Relaxed structures: amorphous Si59Mg41 oxynitride with 42% N

A learned potential made each cell by melting and quenching, and DFT then relaxed it at 0 K.

A cell of the glass, with its volume free (Mg18N24O34Si26), relaxed in r2SCAN+rVV10:
102
Lattice="10.6102 0 0 0 10.6102 0 0 0 10.6102" pbc="T T T"
O 6.168 9.101 0.022
N 10.046 6.152 0.095
Si 9.327 7.655 0.303
O 2.718 2.455 0.487
O 10.497 8.783 0.716
N 6.595 5.516 0.825
Mg 9.306 2.65 0.891
Si 0.363 10.374 0.937
O 1.085 4.231 1.303
N 3.907 5.027 1.412
Mg 4.031 1.406 1.492
Si 10.465 5.332 1.531
N 4.256 9.89 1.509
N 9.86 0.816 1.644
Si 5.758 9.116 1.623
O 8.439 7.66 1.74
O 9.283 4.294 1.943
Si 5.291 5.834 1.917
O 5.419 7.561 2.09
N 1.594 10.176 2.095
Mg 2.664 3.802 2.463
Si 3.035 9.297 2.514
Mg 0.552 8.235 2.574
O 5.738 1.489 2.686
Mg 7.732 5.079 2.711
O 2.561 7.774 2.698
O 0.324 6.297 2.752
N 6.916 9.661 2.83
N 2.879 1.971 3.058
Si 8.287 8.562 3.125
Si 9.717 0.399 3.324
Si 1.954 0.693 3.409
N 5.7 5.572 3.53
Si 6.826 0.672 3.556
N 9.701 9.318 3.596
Mg 1.94 6.33 3.934
N 8.396 1.235 4.03
N 3.099 10.113 4.111
O 0.498 0.896 4.203
Mg 5.888 7.459 4.207
Mg 4.356 1.502 4.268
N 7.522 3.795 4.296
O 2.539 4.552 4.327
O 7.881 7.511 4.312
Si 6.072 4.436 4.684
O 4.812 3.384 5.014
O 5.977 0.712 5.067
Si 8.438 2.686 5.157
O 2.243 7.869 5.348
Si 3.228 3.681 5.499
Si 3.347 9.159 5.509
N 10.001 3.347 5.556
O 0.552 6.099 5.643
N 4.898 8.508 5.594
O 2.7 2.127 5.767
Mg 0.723 1.893 5.915
Mg 9.028 7.76 6.016
O 6.18 5.23 6.182
Si 10.195 4.827 6.294
Si 1.278 7.302 6.545
Si 6.495 0.995 6.633
N 7.746 2.111 6.641
O 7.124 7.591 6.931
O 2.885 9.928 6.879
N 3.318 4.318 7.03
N 8.938 5.723 6.959
O 0.186 8.387 7.03
Si 5.833 8.694 6.976
Si 7.311 5.945 7.201
N 6.57 10.13 7.446
Mg 3.134 1.205 7.484
O 5.24 1.98 7.467
Mg 5.216 4.253 7.627
O 0.561 4.59 7.673
O 1.021 1.088 7.751
N 2.273 6.704 7.796
Si 2.149 4.969 7.996
O 4.935 8.132 8.294
Mg 1.394 9.581 8.264
Mg 8.122 2.199 8.603
N 6.724 5.534 8.692
Si 3.479 7.431 8.771
O 9.235 0.679 8.979
Si 0.123 1.274 9.121
Mg 9.669 4.907 9.148
Si 5.263 1.934 9.192
Mg 7.607 10.057 9.326
O 4.001 0.942 9.372
O 2.758 8.68 9.485
N 2.37 4.501 9.597
O 6.661 1.306 9.652
N 5.176 3.615 9.736
O 4.216 6.281 9.681
O 8.388 8.181 9.713
N 0.096 2.786 9.868
Mg 6.549 7.225 9.924
O 0.902 0.109 10.022
O 8.111 3.636 9.951
Mg 4.294 9.747 10.03
Si 6.726 4.537 10.066
Si 3.873 4.774 10.372
Si 1.538 3.359 10.551

A cell of the glass, with its volume free (Mg18N24O32Si25), relaxed in r2SCAN+rVV10:
99
Lattice="10.4329 0 0 0 10.4329 0 0 0 10.4329" pbc="T T T"
Mg 3.057 2.387 0.151
O 2.726 7.633 0.214
Mg 6.306 0.332 0.292
N 9.534 1.222 0.348
Mg 6.23 7.91 0.606
Mg 9.577 6.912 0.702
O 3.87 4.136 0.775
Si 1.655 8.687 0.937
N 10.319 8.767 1.115
O 0.436 3.64 1.508
O 6.259 4.803 1.695
N 5.16 9.364 1.71
Si 8.824 1.515 1.897
O 8.342 3.14 2.03
N 7.422 0.635 2.081
O 2.466 2.06 2.075
Si 4.786 4.172 2.086
O 7.29 8.284 2.324
N 8.686 5.961 2.386
Si 7.687 4.57 2.474
N 2.194 8.656 2.509
Si 0.932 2.49 2.584
O 5.066 2.568 2.561
Si 3.815 9.116 2.76
Si 6.53 9.805 2.76
N 10.217 1.276 2.933
Mg 0.243 9.523 3.107
Si 3.726 1.783 3.161
Mg 10.404 4.991 3.158
O 3.654 0.234 3.339
O 4.152 4.979 3.324
Si 8.118 7.318 3.388
O 1.12 3.517 3.803
O 9.271 8.319 3.915
O 7.297 4.297 4.057
Mg 6.656 2.074 4.19
N 4.201 8.275 4.255
Mg 5.015 6.378 4.39
N 6.204 10.351 4.36
O 7.009 6.959 4.54
O 3.594 2.47 4.566
Mg 2.735 4.176 4.626
Mg 2.102 7.95 4.784
O 1.257 9.873 4.785
Mg 10.118 1.546 4.99
N 9.802 5.213 5.061
Si 4.94 9.529 5.133
O 8.566 2.658 5.323
Si 8.413 4.337 5.392
N 2.274 5.927 5.577
Mg 9.269 8.611 5.838
O 1.385 1.802 5.948
O 0.437 7.589 5.938
Si 1.942 0.271 5.974
O 6.006 2.774 6.039
N 3.661 0.009 6.081
Si 0.548 5.976 6.051
O 9.214 0.115 6.253
Mg 4.116 2.177 6.401
N 4.996 5.572 6.388
Mg 6.668 6.94 6.512
O 5.519 8.933 6.645
N 7.61 4.833 6.842
O 2.959 3.773 6.882
Si 5.995 4.225 6.922
Si 3.325 5.401 6.859
Mg 7.873 1.767 6.955
O 8.032 8.058 7.288
Si 4.487 9.899 7.514
N 1.274 10.242 7.477
Mg 1.102 3.136 7.553
N 0.385 5.318 7.639
Si 10.053 0.277 7.671
O 5.065 0.952 7.92
N 9.816 1.915 8.015
N 5.382 3.687 8.422
Mg 8.872 5.373 8.441
N 3.008 6.059 8.489
N 3.567 8.955 8.558
O 1.084 7.836 8.657
Si 1.853 9.284 8.709
Si 1.244 6.211 8.819
Si 8.16 8.504 8.851
N 9.451 9.666 8.919
Si 5.705 2.152 8.988
N 7.323 1.752 9.079
Si 8.924 2.139 9.436
Si 3.699 7.434 9.354
O 1.542 3.163 9.584
Mg 4.529 4.98 9.624
O 8.376 7.035 9.61
O 6.888 9.157 9.656
O 9.29 3.764 9.798
O 5.123 6.854 9.845
N 1.564 10.059 10.218
O 4.861 1.669 10.295
N 0.612 5.734 10.321
Si 0.436 4.078 10.357
Si 10.215 10.083 10.427

A cell of the glass, with its volume free (Mg18N24O34Si26), relaxed in r2SCAN+rVV10:
102
Lattice="10.6505 0 0 0 10.6505 0 0 0 10.6505" pbc="T T T"
N 8.549 6.23 0.053
O 5.898 6.84 0.274
N 10.121 8.367 0.309
N 8.834 1.011 0.392
N 0.992 4.902 0.504
O 3.061 0.766 0.561
Si 1.06 8.498 0.733
Si 4.768 5.785 0.816
O 7.49 3.242 1.173
Si 9.018 7.403 1.245
Mg 6.108 8.784 1.339
Si 5.898 3.077 1.457
O 10.008 3.266 1.519
O 1.062 10.036 1.507
Mg 9.501 10.015 1.474
Si 8.726 2.26 1.553
O 7.948 8.621 1.626
O 3.533 9.234 1.648
O 5.402 4.614 1.813
Si 0.785 4.043 1.903
O 4.038 6.656 1.943
Si 2.548 10.612 1.871
N 1.548 7.535 2.11
O 1.899 2.998 2.451
Si 3.13 7.874 2.531
O 5.655 2.096 2.68
N 9.538 7.047 2.836
O 8.534 1.889 3.149
O 5.586 9.498 3.11
O 0.502 5.035 3.167
Si 0.486 6.763 3.18
N 2.843 0.661 3.313
O 9.479 10.219 3.456
Mg 4.808 0.583 3.671
Si 1.937 1.969 3.749
Mg 5.133 5.387 3.715
O 6.183 7.043 3.747
Mg 8.576 8.514 3.961
N 3.563 7.987 4.167
Si 5.303 8.305 4.187
Si 9.488 0.963 4.28
N 0.344 1.76 4.349
Mg 7.001 2.328 4.356
O 6.565 4.233 4.483
Mg 9.982 5.216 4.83
N 0.957 6.916 4.829
O 3.549 5.414 4.885
O 6.139 0.832 5.075
Si 2.673 6.791 5.138
O 2.408 2.692 5.226
O 8.38 6.055 5.539
O 5.902 8.833 5.626
Si 7.08 5.128 5.73
N 8.727 1.2 5.785
Si 0.785 2.577 5.824
N 8.864 8.976 6.066
N 4.028 0.066 6.211
Si 5.669 10.425 6.202
N 10.552 3.908 6.27
Mg 0.163 8.323 6.294
O 5.968 6.046 6.446
Mg 7.381 7.62 6.572
O 2.782 6.888 6.748
Si 8.492 10.449 6.822
O 7.462 3.966 6.853
Mg 4.17 5.468 6.942
Mg 3.533 1.921 6.987
O 1.082 1.534 7.059
Mg 9.028 2.745 7.284
Mg 0.671 5.474 7.263
N 1.587 9.524 7.438
Si 3.314 9.961 7.553
N 6.762 10.303 7.592
O 10.639 7.159 7.879
Si 0.677 0.198 7.999
N 4.81 3.56 7.957
N 9.542 0.21 8.225
Si 6.515 3.684 8.181
N 4.363 8.77 8.307
Mg 1.971 7.589 8.437
O 7.251 2.348 8.636
N 3.36 0.63 8.686
O 1.939 5.466 8.66
N 7.199 7.754 8.725
Si 6.009 9.028 8.661
Mg 9.373 7.918 9.094
O 9.743 2.931 9.228
O 6.737 4.968 9.197
N 0.8 0.805 9.645
Si 9.821 1.338 9.641
Si 4.256 3.489 9.59
Mg 6.854 0.825 9.66
N 2.618 3.028 9.684
Si 2.379 1.37 9.806
Si 7.128 6.435 9.821
Si 2.173 4.677 10.031
Mg 3.784 9.673 10.118
O 2.167 8.427 10.22
O 5.91 9.789 10.224
N 3.889 5.036 10.302
Mg 9.695 4.524 10.442
O 5.26 2.651 10.643

A cell of the glass, with its volume free (Mg17N24O33Si26), relaxed in r2SCAN+rVV10:
100
Lattice="10.5252 0 0 0 10.5252 0 0 0 10.5252" pbc="T T T"
O 6.439 3.773 0.106
O 1.75 6.068 0.078
O 6.837 6.324 0.08
N 8.201 8.785 0.291
O 8.055 1.226 0.358
Si 5.702 5.167 0.388
Si 7.334 10.247 0.537
Mg 1.605 0.069 0.611
Si 9.546 2.207 0.574
O 2.215 8.429 0.697
Si 9.873 8.397 0.679
O 4.602 1.994 0.942
N 2.617 3.821 1.096
Si 7.795 7.203 1.08
O 4.665 8.752 1.212
Mg 6.462 2.217 1.359
N 9.48 6.849 1.362
O 10.508 9.48 1.747
Si 3.347 2.529 1.853
O 5.197 5.244 1.94
Si 3.26 8.389 1.934
O 6.682 10.368 2.02
N 2.324 1.235 2.173
N 9.421 2.625 2.201
O 7.083 7.303 2.488
Mg 2.766 5.117 2.576
O 3.377 7.027 2.806
Si 10.115 6.315 2.919
N 6.733 3.288 3.08
O 1.062 5.603 3.232
O 2.873 9.338 3.201
Si 8.541 3.607 3.294
Mg 5.332 7.259 3.331
N 3.968 3.387 3.447
Si 5.458 4.432 3.372
Si 10.139 9.367 3.436
Si 2.274 0.361 3.563
N 9.045 5.187 3.644
Si 7.074 10.005 3.611
N 10.354 7.743 3.845
N 8.706 10.11 3.831
Mg 9.926 1.5 3.929
Mg 1.846 7.491 4.249
N 0.739 10.479 4.169
O 6.342 0.762 4.314
Mg 7.652 6.551 4.255
O 6.219 8.788 4.317
Si 6.793 2.283 4.54
N 5.74 5.633 4.473
O 3.351 1.008 4.727
N 8.41 2.658 4.817
Si 3.888 2.6 5.011
O 0.694 2.726 5.046
Mg 0.559 4.765 5.074
N 5.513 2.723 5.657
O 1.739 6.235 5.824
O 1.942 8.74 6.034
Mg 0.519 10.074 6.155
N 2.89 3.305 6.265
N 7.696 6.918 6.325
Mg 6.461 8.534 6.255
Mg 6.132 5.55 6.411
Si 1.411 2.324 6.464
Mg 3.473 10.064 6.531
Mg 8.954 3.254 6.625
Si 9.2 6.443 6.709
O 4.556 8.107 6.697
O 1.907 0.808 6.877
Si 1.433 7.422 6.861
N 9.925 5.011 6.951
O 10.285 7.696 7.044
Si 6.05 2.769 7.287
O 7.022 4.112 7.427
O 4.333 5.629 7.473
O 4.925 0.278 7.608
N 0.138 2.492 7.627
Si 3.467 4.137 7.669
O 7.35 9.477 7.703
O 10.046 10.398 7.82
Si 4.018 7.252 7.958
N 7.106 1.713 8.064
Si 6.429 0.166 8.236
O 4.689 3.086 8.222
N 2.33 7.403 8.326
Mg 9.098 8.856 8.48
Si 0.026 1.162 8.61
Mg 0.242 4.211 8.713
N 2.28 4.204 8.8
Mg 7.644 3.385 9.236
O 4.698 7.977 9.268
Mg 4.348 1.495 9.555
N 0.126 8.273 9.742
Si 1.596 7.527 9.899
O 3.349 10.341 9.945
N 6.027 10.344 9.937
O 9.374 3.473 10.034
O 4.311 5.418 10.119
Si 4.625 9.345 10.168
N 0.142 1.174 10.261
Si 2.758 4.775 10.3

A cell of the glass, with its volume free (Mg18N24O32Si25), relaxed in r2SCAN+rVV10:
99
Lattice="10.3326 0 0 0 10.3326 0 0 0 10.3326" pbc="T T T"
Mg 3.368 9.438 0.461
Si 2.751 2.146 0.753
Mg 5.365 4.04 0.837
N 7.466 0.741 0.981
N 7.448 3.523 1.025
O 3.151 5.485 1.025
N 7.87 6.142 0.958
O 7.183 8.621 1.116
Si 0.007 3.282 1.172
Mg 0.568 6.45 1.152
O 2.416 0.655 1.317
Mg 9.474 0.127 1.376
O 1.639 3.15 1.469
O 2.141 7.884 1.471
O 9.764 7.99 1.534
O 4.939 10.124 1.506
O 4.05 2.612 1.612
Si 8.332 4.752 1.813
N 10.009 4.793 1.779
Si 8.219 7.526 1.791
Si 6.483 9.971 1.831
Si 7.791 2.141 1.903
Si 3.271 6.775 2.04
N 9.539 2.052 2.123
O 4.562 7.477 2.593
Mg 3.997 1.009 2.793
O 5.142 4.564 2.757
Mg 0.773 8.656 2.786
Mg 3.208 4.053 2.854
N 6.699 2.235 3.287
O 2.38 6.039 3.334
O 9.546 9.799 3.391
N 7.791 4.767 3.458
N 8.053 7.45 3.479
Si 6.337 3.927 3.602
N 6.791 9.885 3.607
O 3.71 9.871 4.015
Si 8.246 9.047 4.125
Mg 9.885 1.742 4.188
Mg 5.011 8.384 4.364
Si 8.267 6.037 4.469
Si 6.867 1.098 4.568
N 3.363 2.729 4.62
N 1.466 8.322 4.643
O 1.443 0.75 4.741
Si 2.333 6.837 4.799
O 9.848 5.816 4.859
Si 2.427 9.712 4.927
O 5.844 3.92 5.176
O 3.841 6.996 5.335
N 8.336 1.177 5.379
N 0.592 3.24 5.438
Si 1.948 2.249 5.454
N 5.608 1.303 5.721
Si 4.713 2.776 5.694
O 8.462 8.694 5.686
O 7.408 6.051 5.829
Si 0.329 4.848 5.906
O 1.797 5.696 5.9
Mg 10.309 9.036 6.051
O 5.726 9.069 6.423
O 2.852 9.545 6.486
Mg 3.755 5.484 6.678
Mg 7.068 7.689 6.857
O 2.25 1.664 6.998
Mg 6.484 4.712 6.986
Si 5.776 0.219 7.095
Si 8.563 1.082 7.06
N 4.467 3.54 7.192
N 10.1 0.45 7.428
N 9.961 5.135 7.495
O 5.473 6.426 7.549
Si 2.917 0.257 7.719
O 8.494 2.684 7.697
N 0.358 8.096 7.8
N 7.246 0.408 8.021
N 4.47 0.779 8.136
Si 9.879 6.732 8.383
Si 9.221 3.922 8.51
Mg 0.997 1.926 8.566
Si 4.288 2.52 8.569
O 3.197 5.888 8.558
Si 0.303 9.659 8.588
N 8.185 7.259 8.753
Mg 2.144 7.665 8.792
O 7.739 4.671 8.86
Si 4.631 6.636 8.936
N 1.951 10.01 8.978
N 2.804 2.679 9.465
O 5.504 2.913 9.546
O 4.071 8.057 9.456
Mg 7.854 9.322 9.496
Mg 7.159 1.981 9.577
O 0.662 6.307 9.588
N 10.217 3.255 9.721
Mg 2.079 4.695 9.746
Si 7.374 6.066 9.693
O 9.708 9.804 9.912
O 5.713 5.923 9.963
